Relaxed surfaces of Pd3PtAl3Ge (R3)

Miller indices refer to the conventional cell with roughly a = 7.0 Å, c = 8.5 Å. A slab's termination, or an adsorbate's site, needn't be the most stable one. Unless it was free, the lattice is the bulk crystal's, which may come from another functional.

A (10-11) slab (6 Al, 2 Ge, 6 Pd and 2 Pt atoms), relaxed in RPBE with the first 10 atoms held:
16
Lattice="4.9643 0 0 -0.033 4.9642 0 0 0 22.7043" pbc="T T F"
Al 3.56 0.107 5.966
Pt 2.697 2.633 6.04
Al 0.206 2.653 6.632
Pd 1.116 0.144 6.873
Pd 3.62 1.114 8.366
Al 2.635 3.565 8.37
Ge 1.082 1.09 9.332
Pd 0.099 3.62 9.35
Al 3.548 0.117 10.895
Pt 2.584 2.601 10.854
Pd 1.098 0.134 11.811
Al 0.09 2.615 11.804
Pd 3.576 1.052 13.33
Al 2.648 3.517 13.341
Pd 0.154 3.614 14.149
Ge 1.053 1.177 14.292

A (10-11) slab (6 Al, 2 Ge, 6 Pd and 2 Pt atoms), relaxed in RPBE with the first 10 atoms held:
16
Lattice="4.9643 0 0 -0.033 4.9642 0 0 0 22.7043" pbc="T T F"
Ge 1.051 1.176 5.898
Pd 0.15 3.605 6.032
Al 2.653 3.513 6.85
Pd 3.579 1.058 6.873
Pd 1.09 0.107 8.341
Al 0.094 2.635 8.403
Al 3.548 0.117 9.31
Pt 2.584 2.601 9.35
Ge 1.082 1.09 10.872
Pd 0.099 3.62 10.854
Pd 3.632 1.088 11.739
Al 2.617 3.567 11.794
Pd 1.119 0.144 13.312
Al 0.209 2.645 13.543
Pt 2.705 2.615 14.112
Al 3.569 0.097 14.183

A (10-11) slab with H added as an adsorbate (6 Al, 2 Ge, 1 H, 6 Pd and 2 Pt atoms), relaxed in RPBE with the first 10 atoms held:
17
Lattice="4.9643 0 0 -0.033 4.9642 0 0 0 22.7043" pbc="T T F"
Ge 1.051 1.176 5.898
Pd 0.15 3.605 6.032
Al 2.653 3.513 6.85
Pd 3.579 1.058 6.873
Pd 1.09 0.107 8.341
Al 0.094 2.635 8.403
Al 3.548 0.117 9.31
Pt 2.584 2.601 9.35
Ge 1.082 1.09 10.872
Pd 0.099 3.62 10.854
Pd 3.648 1.101 11.801
Al 2.647 3.535 11.822
Pd 1.148 0.085 13.291
Al 0.287 2.589 13.61
Al 3.583 0.014 14.23
Pt 2.797 2.46 14.253
H 2.746 2.577 15.859

A (10-11) slab with H added as an adsorbate (6 Al, 2 Ge, 1 H, 6 Pd and 2 Pt atoms), relaxed in RPBE with the first 10 atoms held:
17
Lattice="4.9643 0 0 -0.033 4.9642 0 0 0 22.7043" pbc="T T F"
Ge 1.051 1.176 5.898
Pd 0.15 3.605 6.032
Al 2.653 3.513 6.85
Pd 3.579 1.058 6.873
Pd 1.09 0.107 8.341
Al 0.094 2.635 8.403
Al 3.548 0.117 9.31
Pt 2.584 2.601 9.35
Ge 1.082 1.09 10.872
Pd 0.099 3.62 10.854
Pd 3.636 1.092 11.782
Al 2.641 3.566 11.829
Pd 1.107 0.127 13.307
Al 0.201 2.654 13.504
Pt 2.699 2.58 14.23
Al 3.531 0.089 14.279
H 3.224 1.605 15.537

A (10-11) slab with H added as an adsorbate (6 Al, 2 Ge, 1 H, 6 Pd and 2 Pt atoms), relaxed in RPBE with the first 10 atoms held:
17
Lattice="4.9643 0 0 -0.033 4.9642 0 0 0 22.7043" pbc="T T F"
Al 3.56 0.107 5.966
Pt 2.697 2.633 6.04
Al 0.206 2.653 6.632
Pd 1.116 0.144 6.873
Pd 3.62 1.114 8.366
Al 2.635 3.565 8.37
Ge 1.082 1.09 9.332
Pd 0.099 3.62 9.35
Al 3.548 0.117 10.895
Pt 2.584 2.601 10.854
Pd 1.1 0.111 11.816
Al 0.073 2.595 11.802
Pd 3.562 1.051 13.341
Al 2.493 3.419 13.356
Pd 0.023 3.584 14.154
Ge 1.047 1.179 14.309
H 3.466 4.47 14.534

A (10-11) slab with H added as an adsorbate (12 Al, 4 Ge, 1 H, 12 Pd and 4 Pt atoms), relaxed in r2SCAN with the first 16 atoms held:
33
Lattice="4.8542 4.8873 0 -4.9206 4.8873 0 0 0 22.5745" pbc="T T F"
Ge 1.029 1.162 5.911
Ge 0.996 6.049 5.911
Pd 0.149 3.553 6.035
Pd 0.115 8.44 6.035
Al -2.279 3.453 6.83
Al 2.609 3.453 6.83
Pd -1.401 5.921 6.852
Pd 3.486 5.921 6.852
Pd -3.851 4.998 8.302
Pd 1.036 4.998 8.302
Al 0.086 2.593 8.36
Al 0.053 7.481 8.36
Pt -2.348 2.557 9.297
Pt 2.539 2.557 9.297
Al -1.427 4.997 9.254
Al 3.46 4.997 9.254
Pd 0.108 3.547 10.79
Ge 1.046 5.943 10.813
Pd 0.097 8.434 10.78
Ge -3.831 5.966 10.85
Al -2.272 3.489 11.722
Al 2.6 3.468 11.731
Pd 3.568 5.926 11.663
Pd -1.327 5.96 11.711
Pd -3.796 4.976 13.197
Pd 1.109 4.997 13.178
Al 0.263 2.576 13.513
Al 0.196 7.441 13.451
Pt -2.193 2.526 13.995
Al -1.379 4.938 14.141
Al 3.494 4.914 14.056
Pt -2.196 7.322 14.122
H -2.339 7.445 15.712

A (10-11) slab with H added as an adsorbate (12 Al, 4 Ge, 1 H, 12 Pd and 4 Pt atoms), relaxed in r2SCAN with the first 16 atoms held:
33
Lattice="4.8542 4.8873 0 -4.9206 4.8873 0 0 0 22.5745" pbc="T T F"
Ge 1.029 1.162 5.911
Ge 0.996 6.049 5.911
Pd 0.149 3.553 6.035
Pd 0.115 8.44 6.035
Al -2.279 3.453 6.83
Al 2.609 3.453 6.83
Pd -1.401 5.921 6.852
Pd 3.486 5.921 6.852
Pd -3.851 4.998 8.302
Pd 1.036 4.998 8.302
Al 0.086 2.593 8.36
Al 0.053 7.481 8.36
Pt -2.348 2.557 9.297
Pt 2.539 2.557 9.297
Al -1.427 4.997 9.254
Al 3.46 4.997 9.254
Pd 0.115 3.539 10.787
Ge 1.057 5.94 10.821
Ge -3.834 5.967 10.845
Pd 0.094 8.433 10.784
Al -2.275 3.501 11.722
Al 2.603 3.484 11.736
Pd -1.319 5.942 11.687
Pd 3.556 5.933 11.674
Pd -3.804 5.006 13.184
Pd 1.084 5.008 13.206
Al 0.169 7.476 13.408
Al 0.217 2.604 13.46
Pt -2.225 2.556 14.001
Al 3.47 4.951 14.095
Pt -2.243 7.413 14.112
Al -1.403 4.974 14.156
H -1.823 6.426 15.428

A (10-11) slab with S added as an adsorbate (12 Al, 4 Ge, 12 Pd, 4 Pt and 1 S atoms), relaxed in r2SCAN with the first 16 atoms held:
33
Lattice="4.8542 4.8873 0 -4.9206 4.8873 0 0 0 22.5745" pbc="T T F"
Ge 1.029 1.162 5.911
Ge 0.996 6.049 5.911
Pd 0.149 3.553 6.035
Pd 0.115 8.44 6.035
Al -2.279 3.453 6.83
Al 2.609 3.453 6.83
Pd -1.401 5.921 6.852
Pd 3.486 5.921 6.852
Pd -3.851 4.998 8.302
Pd 1.036 4.998 8.302
Al 0.086 2.593 8.36
Al 0.053 7.481 8.36
Pt -2.348 2.557 9.297
Pt 2.539 2.557 9.297
Al -1.427 4.997 9.254
Al 3.46 4.997 9.254
Ge 1.068 1.075 10.827
Pd 0.114 3.534 10.806
Ge 1.085 5.952 10.845
Pd 0.087 8.435 10.77
Pd -1.31 5.954 11.617
Al -2.276 3.493 11.719
Al 2.621 3.51 11.697
Pd 3.575 5.956 11.771
Pd -3.739 4.996 13.142
Pd 1.139 4.992 13.204
Al 0.212 7.463 13.366
Al 0.237 2.601 13.525
Al -1.314 5.033 14.047
Pt -2.205 7.428 13.961
Pt -2.272 2.701 14.092
Al 3.484 4.885 14.197
S -0.581 1.613 15.536
